Relaxed structures from a DFT study of HfCp2Cl2 adsorbed on β-Si3N4(0001) with 6.0 NH2 and 6.0 NH per nm²

They can include metastable forms and reference structures, such as a clean host or a free molecule. Learned potentials proposed many of the starting structures, and made any amorphous part.

A slab (C10Cl2H55HfN69Si45), relaxed in r2SCAN+rVV10 with the first 60 atoms held:
182
Lattice="13.1581 0 0 -6.5791 11.3953 0 0 0 30" pbc="T T F"
H 10.907 0.976 5
H 6.859 1.361 5
H 1.971 1.461 5
H 4.328 4.775 5
H 0.28 5.159 5
H 8.55 5.26 5
H -2.251 8.573 5
H 6.859 8.957 5
H 1.971 9.058 5
H 4.546 1.866 5.36
H -0.657 2.727 5.36
H 9.268 3.005 5.359
H -2.033 5.664 5.36
H 5.922 6.525 5.36
H 2.689 6.803 5.359
H 4.546 9.463 5.36
H -0.657 10.323 5.36
H -3.89 10.602 5.359
N 8.772 0 6.197
Si 10.487 0.212 6.197
Si 7.731 1.379 6.197
Si 1.52 2.207 6.197
N -0.203 2.392 6.197
N 4.609 2.426 6.197
N 8.752 2.779 6.197
N 2.193 3.798 6.197
Si 3.908 4.011 6.197
Si 1.152 5.177 6.197
Si 8.099 6.006 6.197
N -1.97 6.225 6.197
N 6.376 6.191 6.197
N 2.173 6.577 6.197
N -4.386 7.597 6.197
Si -2.672 7.809 6.197
Si 7.731 8.975 6.197
Si 1.52 9.804 6.197
N -0.203 9.989 6.197
N 4.609 10.023 6.197
N -4.406 10.375 6.197
N 4.386 0 7.649
N 10.985 1.02 7.649
N 1.97 1.372 7.649
N 6.782 1.406 7.649
Si 5.059 1.591 7.649
Si -1.152 2.42 7.649
Si 9.251 3.586 7.649
N -2.193 3.799 7.649
N 4.406 4.818 7.649
N 0.203 5.205 7.649
N 8.549 5.171 7.649
Si -1.52 5.389 7.649
Si 5.427 6.218 7.649
Si 2.672 7.384 7.649
N 4.386 7.597 7.649
N -2.173 8.617 7.649
N 1.97 8.969 7.649
N 6.782 9.003 7.649
Si 5.059 9.188 7.649
Si -1.152 10.017 7.649
Si -3.908 11.183 7.649
N 8.774 0.001 9.126
Si 10.494 0.201 9.103
Si 7.74 1.391 9.097
Si 1.506 2.208 9.103
N -0.219 2.393 9.096
N 4.616 2.414 9.093
N 8.762 2.793 9.094
N 2.194 3.798 9.132
Si 3.915 3.999 9.106
Si 1.158 5.186 9.102
Si 8.083 6.005 9.103
N -1.961 6.211 9.096
N 6.357 6.189 9.098
N 2.181 6.588 9.095
N 8.771 7.596 9.131
Si -2.666 7.796 9.102
Si 7.738 8.987 9.102
Si 1.507 9.807 9.101
N -0.218 9.987 9.094
N 4.618 10.01 9.096
N -4.4 10.39 9.096
N 6.795 1.418 10.544
Si 2.666 7.404 10.549
N 10.99 1.002 10.558
N 1.951 1.378 10.558
Si 5.077 1.584 10.55
Si -1.163 2.408 10.558
Si 9.246 3.601 10.558
N 4.411 4.798 10.567
N 0.217 5.214 10.558
N 8.528 5.173 10.558
Si -1.504 5.387 10.559
Si 5.415 6.204 10.562
N -2.171 8.6 10.555
N 1.957 8.976 10.553
N 6.795 9.016 10.557
Si 5.075 9.185 10.558
Si -1.164 10.003 10.554
Si -3.912 11.201 10.557
N -2.193 11.394 10.647
N -2.193 3.799 10.653
N 4.385 7.596 10.655
N -0.16 2.413 11.943
N 4.563 2.448 11.928
N 8.751 2.719 11.937
N 6.421 6.231 11.949
N -2.012 6.255 11.941
N 2.156 6.53 11.929
N -0.159 10.007 11.935
N 4.564 10.049 11.942
N -4.407 10.327 11.94
Si 10.474 0.226 12.021
Si 7.721 1.354 12.007
Si 1.536 2.205 12.026
Si 3.895 4.013 12.034
Si 1.14 5.157 12.024
Si 8.121 6.011 12.02
Si -2.68 7.828 12.021
Si 7.726 8.964 12.018
Si 1.535 9.802 12.018
N 2.19 3.799 12.189
N -4.385 7.601 12.181
N 2.192 11.389 12.169
H 4.161 1.814 12.617
H 9.511 2.66 12.615
H -0.507 3.079 12.631
H -2.43 5.625 12.625
H 6.118 6.965 12.593
H 4.156 9.417 12.629
H -3.655 10.288 12.626
H -0.492 10.694 12.611
H 2.837 6.636 12.671
N 10.895 1.119 13.442
N 6.706 1.269 13.391
N 2.103 1.376 13.428
N 0.154 5.097 13.436
N 8.693 5.171 13.415
N -2.244 8.732 13.432
N 6.721 8.884 13.425
N 2.078 8.978 13.444
H 6.049 2.018 13.55
H 8.4 4.21 13.514
N 4.419 4.74 13.514
H 5.284 5.265 13.464
H 1.787 0.432 13.589
H 11.874 1.315 13.594
H -0.521 5.83 13.597
H 1.651 8.08 13.626
H -1.262 8.923 13.573
H 6.06 9.635 13.567
H 3.735 5.222 14.079
H 7.146 0.942 14.241
H 10.459 0.761 14.283
H 2.116 1.917 14.281
H 0.608 4.798 14.286
H 8.594 5.67 14.288
H -2.678 8.4 14.283
H 7.219 8.669 14.278
H 2.018 9.561 14.271
H 4.907 0.194 15.01
H 6.411 3.805 15.027
H 4.308 2.789 15.287
H 8.735 2.498 15.367
C 4.612 0.676 15.93
C 6.942 3.669 15.959
C 4.308 2.046 16.076
C 8.172 3 16.139
Cl 1.132 11.281 16.38
C 4.499 0.06 17.202
C 6.531 4.165 17.226
Hf 6.41 1.686 17.366
C 4.004 2.278 17.446
H 5.639 4.74 17.418
H -1.861 10.422 17.426
C 8.511 3.057 17.509
H 3.717 3.221 17.885
H 9.367 2.592 17.973
C 4.1 1.044 18.13
C 7.505 3.794 18.177
H 3.957 0.894 19.187
H 7.466 3.99 19.236
Cl 6.82 1.097 19.651

A slab (C10Cl2H55HfN69Si45), relaxed in r2SCAN+rVV10 with the first 60 atoms held:
182
Lattice="13.1581 0 0 -6.5791 11.3953 0 0 0 30" pbc="T T F"
H 10.907 0.976 5
H 6.859 1.361 5
H 1.971 1.461 5
H 4.328 4.775 5
H 0.28 5.159 5
H 8.55 5.26 5
H -2.251 8.573 5
H 6.859 8.957 5
H 1.971 9.058 5
H 4.546 1.866 5.36
H -0.657 2.727 5.36
H 9.268 3.005 5.359
H -2.033 5.664 5.36
H 5.922 6.525 5.36
H 2.689 6.803 5.359
H 4.546 9.463 5.36
H -0.657 10.323 5.36
H -3.89 10.602 5.359
N 8.772 0 6.197
Si 10.487 0.212 6.197
Si 7.731 1.379 6.197
Si 1.52 2.207 6.197
N -0.203 2.392 6.197
N 4.609 2.426 6.197
N 8.752 2.779 6.197
N 2.193 3.798 6.197
Si 3.908 4.011 6.197
Si 1.152 5.177 6.197
Si 8.099 6.006 6.197
N -1.97 6.225 6.197
N 6.376 6.191 6.197
N 2.173 6.577 6.197
N -4.386 7.597 6.197
Si -2.672 7.809 6.197
Si 7.731 8.975 6.197
Si 1.52 9.804 6.197
N -0.203 9.989 6.197
N 4.609 10.023 6.197
N -4.406 10.375 6.197
N 4.386 0 7.649
N 10.985 1.02 7.649
N 1.97 1.372 7.649
N 6.782 1.406 7.649
Si 5.059 1.591 7.649
Si -1.152 2.42 7.649
Si 9.251 3.586 7.649
N -2.193 3.799 7.649
N 4.406 4.818 7.649
N 0.203 5.205 7.649
N 8.549 5.171 7.649
Si -1.52 5.389 7.649
Si 5.427 6.218 7.649
Si 2.672 7.384 7.649
N 4.386 7.597 7.649
N -2.173 8.617 7.649
N 1.97 8.969 7.649
N 6.782 9.003 7.649
Si 5.059 9.188 7.649
Si -1.152 10.017 7.649
Si -3.908 11.183 7.649
N 8.771 0.001 9.132
Si 10.493 0.2 9.102
Si 7.738 1.392 9.101
Si 1.506 2.207 9.103
N -0.219 2.392 9.094
N 4.617 2.412 9.097
N 8.76 2.793 9.094
N 2.193 3.798 9.132
Si 3.914 3.998 9.103
Si 1.159 5.188 9.102
Si 8.084 6.007 9.102
N -1.961 6.212 9.095
N 6.359 6.188 9.096
N 2.181 6.59 9.095
N -4.386 7.597 9.13
Si -2.665 7.797 9.101
Si 7.738 8.987 9.102
Si 1.506 9.805 9.102
N -0.219 9.989 9.095
N 4.616 10.009 9.094
N -4.398 10.389 9.094
N 10.991 1.003 10.555
N 1.951 1.375 10.558
N 6.796 1.423 10.557
Si 5.076 1.587 10.559
Si -1.165 2.411 10.554
Si 9.248 3.605 10.554
N -2.193 3.802 10.645
N 4.41 4.798 10.56
N 0.217 5.219 10.557
N 8.531 5.176 10.557
Si -1.503 5.388 10.556
Si 5.416 6.205 10.56
Si 2.666 7.399 10.557
N -2.167 8.599 10.556
N 1.953 8.973 10.556
N 6.793 9.014 10.554
Si 5.074 9.182 10.555
Si -1.162 10.004 10.557
Si -3.912 11.197 10.556
N 4.386 0 10.655
N 4.385 7.595 10.65
N -0.162 2.426 11.935
N 4.558 2.451 11.943
N 8.761 2.728 11.936
N 6.421 6.215 11.942
N -2.013 6.253 11.94
N 2.17 6.524 11.94
N -0.154 10.018 11.938
N 4.561 10.049 11.935
N -4.405 10.315 11.934
Si 10.481 0.228 12.02
Si 7.733 1.367 12.015
Si 1.53 2.208 12.02
Si 3.893 4.025 12.023
Si 1.141 5.161 12.022
Si 8.116 6.007 12.021
Si -2.684 7.823 12.018
Si 7.717 8.956 12.02
Si 1.541 9.808 12.018
N 8.776 0.001 12.183
N 2.189 3.796 12.188
N -4.387 7.597 12.181
H 4.134 1.818 12.621
H 9.515 2.687 12.62
H -0.505 3.1 12.618
H -2.431 5.62 12.622
H 2.928 6.483 12.621
H 6.085 6.893 12.626
H 4.155 9.416 12.623
H -3.643 10.252 12.608
H -0.489 10.7 12.617
N 10.922 1.125 13.43
N 6.732 1.305 13.418
N 2.061 1.358 13.432
N 4.33 4.926 13.431
N 0.143 5.088 13.43
N 8.682 5.18 13.431
N -2.238 8.733 13.419
N 6.715 8.887 13.425
N 2.096 8.977 13.43
H 1.74 0.399 13.498
H 6.061 2.047 13.548
H 6.055 9.644 13.541
H 11.903 1.323 13.57
H 8.366 4.232 13.575
H 5.304 5.137 13.588
H -0.526 5.827 13.581
H 1.784 8.027 13.57
H -1.254 8.904 13.566
H 10.488 0.8 14.282
H 7.201 1.071 14.281
H 1.846 1.844 14.295
H 3.851 4.666 14.281
H 0.618 4.826 14.282
H 8.627 5.726 14.28
H -2.72 8.484 14.273
H 7.237 8.741 14.279
H 2.054 9.518 14.281
H -2.433 11.146 14.447
C 4.586 0.144 15.349
H 3.934 2.252 15.332
C 4.478 1.461 15.82
H -0.973 9.753 16.21
Cl -4.307 9.566 16.288
C -1.221 10.802 16.285
Cl 1.59 1.685 16.991
C 5.165 1.552 17.058
C 5.736 0.283 17.327
Hf 3.261 0.02 17.474
H 5.258 2.436 17.67
H 6.335 0.029 18.186
H -3.987 8.772 19.087
H -5.806 10.725 19.303
C -3.786 9.795 19.356
H -1.572 9.822 19.547
C -4.745 10.823 19.473
C -2.509 10.356 19.572
C 2.515 0.625 19.8
C 3.895 0.345 19.854
H 2.059 1.593 19.931
H 4.679 1.052 20.077

A slab (C10Cl2H55HfN69Si45), relaxed in r2SCAN+rVV10 with the first 60 atoms held:
182
Lattice="13.1581 0 0 -6.5791 11.3953 0 0 0 30" pbc="T T F"
H 10.907 0.976 5
H 6.859 1.361 5
H 1.971 1.461 5
H 4.328 4.775 5
H 0.28 5.159 5
H 8.55 5.26 5
H -2.251 8.573 5
H 6.859 8.957 5
H 1.971 9.058 5
H 4.546 1.866 5.36
H -0.657 2.727 5.36
H 9.268 3.005 5.359
H -2.033 5.664 5.36
H 5.922 6.525 5.36
H 2.689 6.803 5.359
H 4.546 9.463 5.36
H -0.657 10.323 5.36
H -3.89 10.602 5.359
N 8.772 0 6.197
Si 10.487 0.212 6.197
Si 7.731 1.379 6.197
Si 1.52 2.207 6.197
N -0.203 2.392 6.197
N 4.609 2.426 6.197
N 8.752 2.779 6.197
N 2.193 3.798 6.197
Si 3.908 4.011 6.197
Si 1.152 5.177 6.197
Si 8.099 6.006 6.197
N -1.97 6.225 6.197
N 6.376 6.191 6.197
N 2.173 6.577 6.197
N -4.386 7.597 6.197
Si -2.672 7.809 6.197
Si 7.731 8.975 6.197
Si 1.52 9.804 6.197
N -0.203 9.989 6.197
N 4.609 10.023 6.197
N -4.406 10.375 6.197
N 4.386 0 7.649
N 10.985 1.02 7.649
N 1.97 1.372 7.649
N 6.782 1.406 7.649
Si 5.059 1.591 7.649
Si -1.152 2.42 7.649
Si 9.251 3.586 7.649
N -2.193 3.799 7.649
N 4.406 4.818 7.649
N 0.203 5.205 7.649
N 8.549 5.171 7.649
Si -1.52 5.389 7.649
Si 5.427 6.218 7.649
Si 2.672 7.384 7.649
N 4.386 7.597 7.649
N -2.173 8.617 7.649
N 1.97 8.969 7.649
N 6.782 9.003 7.649
Si 5.059 9.188 7.649
Si -1.152 10.017 7.649
Si -3.908 11.183 7.649
N 8.772 0.001 9.133
Si 10.494 0.2 9.103
Si 7.737 1.39 9.102
Si 1.505 2.208 9.101
N -0.22 2.393 9.095
N 4.617 2.412 9.096
N 8.758 2.792 9.096
N 2.192 3.799 9.131
Si 3.913 3.999 9.103
Si 1.158 5.189 9.102
Si 8.085 6.006 9.103
N -1.962 6.211 9.094
N 6.36 6.19 9.095
N 2.181 6.591 9.095
N -4.386 7.597 9.129
Si -2.665 7.796 9.098
Si 7.738 8.987 9.103
Si 1.507 9.805 9.102
N -0.218 9.991 9.094
N 4.617 10.01 9.096
N -4.399 10.39 9.096
N -2.166 8.601 10.549
N 10.99 1.003 10.557
N 1.951 1.378 10.556
N 6.793 1.417 10.559
Si 5.072 1.587 10.558
Si -1.165 2.41 10.555
Si 9.243 3.603 10.558
N 10.963 3.799 10.648
N 4.411 4.8 10.557
N 0.215 5.22 10.557
N 8.529 5.174 10.557
Si -1.506 5.385 10.556
Si 5.417 6.205 10.557
Si 2.669 7.4 10.557
N 1.955 8.973 10.555
N 6.796 9.015 10.557
Si 5.078 9.184 10.558
Si -1.162 10.006 10.555
Si -3.916 11.199 10.559
N 4.384 -0.001 10.656
N 4.388 7.596 10.651
N -0.16 2.424 11.936
N 4.563 2.452 11.943
N 8.75 2.727 11.943
N 6.421 6.207 11.941
N -2.019 6.251 11.937
N 2.174 6.525 11.938
N -0.15 10.022 11.936
N 4.572 10.052 11.941
N -4.412 10.322 11.941
Si 10.484 0.228 12.022
Si 7.727 1.36 12.017
Si 1.534 2.216 12.016
Si 3.898 4.028 12.021
Si 1.143 5.164 12.02
Si 8.117 6.004 12.024
Si -2.687 7.824 12.006
Si 7.721 8.955 12.023
Si 1.547 9.805 12.02
N 8.778 0 12.187
N 2.193 3.803 12.18
N 8.771 7.595 12.17
H 4.12 1.822 12.613
H 9.507 2.686 12.624
H -0.499 3.101 12.619
H -2.457 5.62 12.609
H 2.93 6.479 12.62
H 6.076 6.879 12.625
H 4.164 9.418 12.627
H -3.649 10.263 12.616
H -0.482 10.71 12.61
N 10.92 1.13 13.431
N 6.726 1.292 13.441
N 2.099 1.381 13.414
N 4.335 4.927 13.431
N 0.139 5.09 13.424
N 8.692 5.194 13.433
N -2.24 8.738 13.401
N 6.739 8.867 13.439
N 2.109 8.97 13.422
H 1.792 0.429 13.545
H 6.056 2.047 13.526
H -0.562 5.807 13.542
H -1.252 8.933 13.489
H 11.9 1.338 13.564
H 8.387 4.249 13.613
H 5.313 5.128 13.578
H 1.805 8.018 13.565
H 6.074 9.598 13.64
H 10.495 0.799 14.286
H 7.284 1.222 14.284
H 2.07 1.9 14.28
H 3.887 4.618 14.282
H 0.616 4.878 14.289
H 8.731 5.75 14.276
H -2.628 8.362 14.259
H 7.179 8.496 14.268
H 2.094 9.498 14.283
H -2.133 11.223 14.683
H -4.486 10.073 15.195
H 0.02 10.295 15.317
H -0.601 7.69 15.357
C -2.664 11.264 15.622
C -3.921 10.677 15.888
C -0.361 8.297 16.216
C -0.042 9.67 16.196
Cl -3.492 7.629 16.478
C 4.325 0.555 16.796
H 5.236 1.122 16.911
C -4.277 10.971 17.222
Hf -2.244 9.519 17.346
C 0.164 10.085 17.541
C -0.356 7.86 17.564
H -5.155 10.618 17.741
C 3.331 0.374 17.781
H -0.615 6.871 17.909
H 0.437 11.077 17.869
C -0.009 8.958 18.376
H 3.363 0.737 18.796
H 0.052 8.954 19.451
Cl -2.846 9.233 19.645
